Relaxed structures: Pmmn Cu3Al(100) on P-3m1 TiTe2(0001)

4 cells of Cu3Al(100) on 7 of TiTe2(0001), with [012] along [5-4-10]; the film is strained by −1.8% and −3.7% in the plane and +1.5% along its normal. The learned potential PET-MAD placed the film on the substrate, for up to three pairs of terminations. DFT then relaxed up to 6 Å on each side of the interface, with the rest of the substrate held and the rest of the film rigid, and the same atoms of each slab alone.

The interface (24 Al, 72 Cu, 28 Te and 14 Ti atoms), relaxed in r2SCAN+rVV10:
138
Lattice="-1.8912 9.8268 0 -7.5647 -6.5512 0 0 0 38.4" pbc="T T F"
Te -7.571 -2.188 7.626
Te -3.789 -2.188 7.626
Te -5.68 1.087 7.626
Te -1.898 1.087 7.626
Te -7.571 4.363 7.626
Te -3.789 4.363 7.626
Te -1.898 7.639 7.626
Ti -5.684 -3.289 9.343
Ti -7.576 -0.014 9.343
Ti -3.793 -0.014 9.343
Ti -5.684 3.262 9.343
Ti -1.902 3.262 9.343
Ti -3.793 6.538 9.343
Ti -1.902 9.813 9.343
Te -7.572 -4.369 11.051
Te -5.681 -1.093 11.051
Te -1.899 -1.093 11.051
Te -7.572 2.182 11.051
Te -3.79 2.182 11.051
Te -5.681 5.458 11.051
Te -1.899 5.458 11.051
Te -7.584 -2.187 14.219
Te -3.792 -2.192 14.224
Te -5.681 1.078 14.23
Te -1.919 1.076 14.222
Te -7.569 4.366 14.215
Te -3.8 4.368 14.218
Te -1.897 7.63 14.215
Ti -5.688 -3.278 15.869
Ti -7.57 0.002 15.876
Ti -3.787 -0.036 15.885
Ti -9.45 3.274 15.852
Ti -5.673 3.275 15.867
Ti -1.904 3.266 15.86
Ti -3.775 6.562 15.867
Te -7.574 -4.382 17.534
Te -5.7 -1.123 17.616
Te -1.857 -1.09 17.61
Te -7.553 2.189 17.583
Te -3.799 2.157 17.605
Te -1.896 5.433 17.601
Te -5.651 5.46 17.603
Cu -7.625 -4.381 20.089
Cu -6.198 -0.284 20.117
Cu -4.311 1.377 20.103
Cu -6.68 2.179 20.098
Cu -2.874 5.448 20.108
Cu -5.263 6.263 20.11
Cu -3.359 7.915 20.105
Cu -5.741 -2.716 20.167
Cu -8.093 -1.919 20.189
Al -3.85 -1.098 20.203
Al -8.557 0.546 20.206
Cu -1.949 0.53 20.198
Cu -9.036 2.993 20.186
Al -2.412 2.999 20.213
Cu -4.772 3.824 20.151
Al -7.167 4.642 20.209
Cu -2.878 -2.204 22.242
Al -5.72 1.075 22.218
Cu -6.196 3.524 22.233
Al -4.293 5.167 22.243
Cu -6.676 -5.476 22.28
Cu -4.757 -3.829 22.275
Al -7.138 -3.032 22.267
Cu -5.253 -1.379 22.3
Cu -7.61 -0.569 22.26
Al -0.99 -0.578 22.292
Cu -3.358 0.265 22.267
Cu -8.069 1.904 22.31
Cu -1.459 1.891 22.277
Cu -3.822 2.694 22.288
Cu -1.938 4.363 22.308
Cu -2.409 6.79 22.253
Cu -7.612 -4.385 24.408
Cu -5.717 -2.738 24.375
Cu -8.071 -1.918 24.379
Al -3.823 -1.102 24.371
Cu -6.2 -0.285 24.387
Al -8.557 0.534 24.375
Cu -1.93 0.54 24.373
Cu -4.304 1.353 24.376
Cu -6.65 2.179 24.376
Cu -9.033 3.003 24.384
Al -2.408 2.994 24.381
Cu -4.781 3.804 24.367
Al -7.135 4.628 24.372
Cu -2.89 5.459 24.386
Cu -5.235 6.276 24.368
Cu -3.357 7.892 24.392
Cu -6.671 -5.483 26.5
Cu -4.78 -3.841 26.502
Al -7.141 -3.019 26.5
Cu -2.892 -2.208 26.502
Cu -5.253 -1.388 26.5
Cu -7.62 -0.57 26.502
Al -0.995 -0.562 26.5
Cu -3.361 0.253 26.502
Al -5.723 1.076 26.5
Cu -8.089 1.891 26.502
Cu -1.474 1.887 26.502
Cu -3.834 2.706 26.5
Cu -6.202 3.525 26.502
Cu -1.943 4.348 26.502
Al -4.305 5.17 26.5
Cu -2.416 6.801 26.5
Cu -7.616 -4.389 28.599
Cu -5.736 -2.752 28.602
Cu -8.083 -1.94 28.603
Al -3.836 -1.123 28.609
Cu -6.198 -0.294 28.599
Al -8.564 0.514 28.609
Cu -1.937 0.517 28.603
Cu -4.317 1.343 28.602
Cu -6.665 2.155 28.603
Cu -9.045 2.98 28.602
Al -2.417 2.971 28.609
Cu -4.78 3.8 28.599
Al -7.145 4.609 28.609
Cu -2.899 5.437 28.602
Cu -5.246 6.249 28.603
Cu -3.361 7.895 28.599
Cu -6.671 -5.474 30.717
Cu -4.782 -3.837 30.71
Cu -2.893 -2.199 30.72
Cu -5.253 -1.38 30.717
Cu -7.621 -0.561 30.72
Cu -3.364 0.257 30.71
Cu -8.092 1.895 30.71
Cu -1.475 1.896 30.72
Cu -3.835 2.715 30.717
Cu -6.203 3.534 30.72
Cu -1.946 4.352 30.71
Cu -2.416 6.809 30.717
Al -7.146 -3.019 30.822
Al -1 -0.562 30.822
Al -5.728 1.076 30.822
Al -4.31 5.17 30.822

The strained slab of Pmmn Cu3Al(100) alone (24 Al and 72 Cu atoms), relaxed in r2SCAN+rVV10:
96
Lattice="-1.8912 9.8268 0 -7.5647 -6.5512 0 0 0 24" pbc="T T F"
Al -3.84 -1.126 6.579
Al -8.568 0.512 6.579
Al -2.422 2.969 6.579
Al -7.149 4.607 6.579
Cu -7.624 -4.407 6.7
Cu -5.738 -2.77 6.707
Cu -8.094 -1.954 6.707
Cu -6.206 -0.312 6.7
Cu -1.947 0.503 6.707
Cu -4.32 1.325 6.707
Cu -6.675 2.141 6.707
Cu -9.048 2.963 6.707
Cu -4.787 3.782 6.7
Cu -2.901 5.419 6.707
Cu -5.257 6.235 6.707
Cu -3.369 7.877 6.7
Cu -6.653 -5.472 8.807
Cu -4.778 -3.832 8.834
Al -7.139 -3.004 8.821
Cu -2.9 -2.186 8.808
Cu -5.235 -1.377 8.807
Cu -7.628 -0.548 8.807
Al -0.992 -0.548 8.821
Cu -3.359 0.262 8.834
Al -5.72 1.09 8.821
Cu -8.087 1.9 8.834
Cu -1.482 1.909 8.807
Cu -3.816 2.717 8.808
Cu -6.21 3.546 8.807
Cu -1.941 4.357 8.834
Al -4.302 5.185 8.821
Cu -2.398 6.812 8.807
Cu -7.61 -4.365 10.926
Cu -5.716 -2.713 10.925
Cu -8.075 -1.896 10.925
Al -3.825 -1.081 10.935
Cu -6.191 -0.27 10.926
Al -8.552 0.557 10.935
Cu -1.929 0.561 10.925
Cu -4.298 1.381 10.925
Cu -6.657 2.199 10.925
Cu -9.026 3.019 10.925
Al -2.406 3.013 10.935
Cu -4.773 3.824 10.926
Al -7.134 4.651 10.935
Cu -2.879 5.476 10.925
Cu -5.239 6.293 10.926
Cu -3.355 7.919 10.926
Cu -6.667 -5.469 13.053
Cu -4.776 -3.827 13.054
Al -7.138 -3.005 13.052
Cu -2.888 -2.194 13.055
Cu -5.249 -1.374 13.053
Cu -7.616 -0.556 13.055
Al -0.991 -0.548 13.052
Cu -3.357 0.267 13.054
Al -5.719 1.09 13.052
Cu -8.085 1.905 13.054
Cu -1.47 1.901 13.055
Cu -3.83 2.72 13.053
Cu -6.198 3.539 13.055
Cu -1.939 4.362 13.054
Al -4.301 5.184 13.052
Cu -2.412 6.815 13.053
Cu -7.613 -4.375 15.152
Cu -5.732 -2.738 15.155
Cu -8.079 -1.926 15.156
Al -3.832 -1.109 15.162
Cu -6.194 -0.28 15.152
Al -8.56 0.528 15.162
Cu -1.933 0.531 15.156
Cu -4.314 1.357 15.155
Cu -6.661 2.169 15.156
Cu -9.041 2.995 15.155
Al -2.413 2.985 15.162
Cu -4.776 3.814 15.152
Al -7.141 4.623 15.162
Cu -2.895 5.451 15.155
Cu -5.242 6.263 15.156
Cu -3.357 7.909 15.152
Cu -6.668 -5.46 17.27
Cu -4.778 -3.823 17.263
Cu -2.889 -2.184 17.272
Cu -5.249 -1.366 17.27
Cu -7.617 -0.547 17.272
Cu -3.36 0.271 17.263
Cu -8.088 1.909 17.263
Cu -1.471 1.91 17.272
Cu -3.831 2.729 17.27
Cu -6.199 3.548 17.272
Cu -1.942 4.366 17.263
Cu -2.412 6.823 17.27
Al -7.142 -3.005 17.374
Al -0.996 -0.548 17.374
Al -5.724 1.09 17.374
Al -4.306 5.184 17.374
